Relaxed surfaces of Sr2Si2N6PNa (P21/c)

Miller indices refer to the conventional cell with roughly a = 17.9 Å, b = 7.2 Å, c = 5.4 Å, beta = 114.0°. A slab's termination, or an adsorbate's site, needn't be the most stable one. Unless it was free, the lattice is the bulk crystal's, which may come from another functional.

A (32-1) slab (96 N, 16 Na, 16 P, 32 Si and 32 Sr atoms), relaxed in PBEsol with the first 70 atoms held:
192
Lattice="12.9097 0 0 5.4373 17.1409 0 0 0 26.7891" pbc="T T F"
Si 12.349 13.987 11.292
N 4.374 0.851 11.426
N 14.847 6.557 11.384
N 12.044 12.254 11.371
N 3.572 8.766 11.454
N 10.318 6.468 11.559
N 12.756 0.717 11.653
N 5.4 6.66 11.72
N 8.088 12.494 11.674
N 7.832 0.952 11.754
N 6.189 9.058 11.927
N 15.717 12.448 12.006
N 8.637 3.414 12.179
N 16.506 14.846 12.213
N 3.712 3.649 12.28
N 13.818 9.012 12.259
N 11.588 15.038 12.374
N 12.095 3.514 12.508
N 5.425 12.74 12.479
N 7.059 14.949 12.549
Si 9.557 7.52 12.642
N 9.862 9.252 12.563
Si 11.958 1.761 12.736
P 6.984 13.269 12.694
Sr 12.621 6.266 12.755
Si 6.472 7.582 12.844
Sr 2.151 0.493 12.855
N 10.401 1.097 12.896
Si 8.858 1.816 12.917
N 8.003 6.866 12.86
P 16.804 13.328 12.89
Na 10.159 11.841 12.984
Sr 6.196 4.553 13.304
Sr 14.032 15.903 13.345
Sr 3.421 6.476 13.444
Na 3.768 10.408 13.378
Na 13.686 11.971 13.411
Sr 5.821 0.686 13.485
Na 7.295 10.539 13.805
Si 3.159 3.422 13.872
N 1.616 4.142 13.893
Sr 9.865 4.746 13.935
P 13.56 9.051 13.899
Si 10.982 14.798 13.945
N 9.451 15.514 13.929
Sr 17.743 16.114 14.034
Si 12.968 3.477 14.053
P 10.47 9.111 14.095
Si 7.897 14.86 14.147
N 10.395 7.43 14.24
N 7.592 13.127 14.226
N 12.831 1.724 14.281
N 12.029 9.639 14.31
N 5.866 7.341 14.415
N 8.304 1.59 14.509
N 16.545 13.367 14.53
N 3.38 1.825 14.61
N 13.858 7.533 14.576
N 14.646 9.931 14.783
N 11.265 13.322 14.862
N 4.185 4.287 15.035
N 12.17 4.522 15.136
N 9.366 9.885 15.115
N 12.054 15.72 15.069
N 7.136 15.911 15.23
N 13.882 13.613 15.335
N 7.643 4.387 15.363
N 5.41 10.125 15.418
N 15.517 15.822 15.405
Si 5.105 8.393 15.497
Sr 13.026 4.558 7.814
N 10.515 2.355 7.919
N 5.328 13.44 7.902
Sr 8.177 16.034 7.906
Na 10.612 10.364 8.071
N 15.68 11.729 8.208
Na 3.139 9.416 8.317
Sr 13.745 13.611 8.312
Si 11.851 1.534 8.443
Si 9.025 1.661 8.448
Sr 5.786 2.691 8.382
N 8.56 0.098 8.482
N 6.127 5.697 8.47
Si 16.699 12.966 8.497
N 4.545 0.248 8.565
N 7.678 8.02 8.569
Si 6.678 12.842 8.563
N 1.952 5.594 8.65
P 6.257 7.207 8.728
P 9.149 7.414 8.708
N 12.253 11.74 8.689
N 12.261 0.005 8.979
N 9.611 5.917 8.95
N 12.991 2.502 9.3
N 10.298 8.352 9.296
N 7.171 11.44 9.344
N 7.884 13.883 9.26
N 8.26 2.833 9.416
N 5.149 8.144 9.411
N 16.188 14.191 9.552
N 3.652 2.743 9.698
Si 14.088 6.675 9.661
N 14.348 8.417 9.718
Si 3.597 0.984 9.773
N 12.422 6.089 9.762
N 9.802 11.833 9.765
P 11.375 12.448 9.797
N 11.428 14.142 9.764
Sr 12.025 16.642 9.848
N 2.038 0.195 9.928
Sr 4.005 5.363 9.876
Na 14.139 10.905 9.925
Si 10.917 6.762 9.993
Si 0.48 0.887 10.061
P 8.349 12.405 10.059
Sr 10.657 3.725 10.413
Sr 5.539 15.073 10.403
Sr 15.557 16.766 10.472
Sr 7.758 5.39 10.649
Na 8.26 9.687 10.675
Na 5.156 11.067 10.79
Si 7.638 2.5 10.999
N 6.101 3.245 10.979
Sr 1.474 3.85 11.044
N 13.925 14.606 11.02
P 5.046 8.179 11.102
Na 11.737 9.839 11.121
Si 15.46 13.892 11.071
Si 4.519 2.606 11.216
P 14.905 8.233 11.24
Sr 9.345 15.206 11.187
P 15.458 14.146 15.549
Si 7.497 2.633 15.573
Sr 8.108 7.174 15.602
Sr 10.543 1.388 15.745
Si 14.904 8.487 15.718
Na 5.717 12.54 15.668
P 12.408 14.2 15.688
N 5.916 1.993 15.81
Si 4.378 2.739 15.79
N 3.529 7.773 15.769
Na 12.298 11.312 15.999
Na 9.194 12.693 16.114
Sr 9.696 16.989 16.14
Sr 1.897 5.614 16.317
Sr 1.36 1.514 16.376
Sr 11.915 7.307 16.386
Si 11.537 4.352 16.728
P 9.105 9.975 16.73
Si 6.537 15.618 16.796
N 9.979 5.044 16.862
Sr 5.429 5.738 16.941
Na 16.225 11.475 16.864
Sr 13.449 17.016 16.914
Si 8.42 4.254 17.017
N 6.026 8.237 17.025
P 6.079 9.931 16.992
N 7.652 10.546 17.024
N 17.941 16.291 17.028
N 8.365 2.495 17.091
N 16.015 13.962 17.071
Si 16.276 15.704 17.128
N 14.175 8.188 17.237
N 3.757 2.406 17.373
N 10.282 10.939 17.445
N 12.305 14.235 17.378
N 11.935 2.737 17.489
N 9.57 8.496 17.529
N 7.155 14.027 17.493
N 12.665 5.234 17.81
N 7.843 16.463 17.839
N 5.201 10.639 18.1
P 8.305 14.966 18.081
P 11.197 15.173 18.061
N 15.502 16.786 18.139
N 7.472 4.99 18.224
Si 10.776 9.538 18.226
N 9.776 14.359 18.22
Si 2.991 3.577 18.341
Si 13.075 3.704 18.346
N 3.457 5.141 18.307
Si 13.665 9.413 18.292
N 11.327 16.682 18.319
Sr 6.23 2.548 18.407
Sr 3.709 8.768 18.477
Na 14.314 12.964 18.472
N 14.683 10.651 18.581
Na 6.842 12.016 18.718
N 1.502 2.883 18.87
Sr 9.277 6.345 18.883
N 12.126 8.939 18.887
Sr 11.9 0.681 18.975
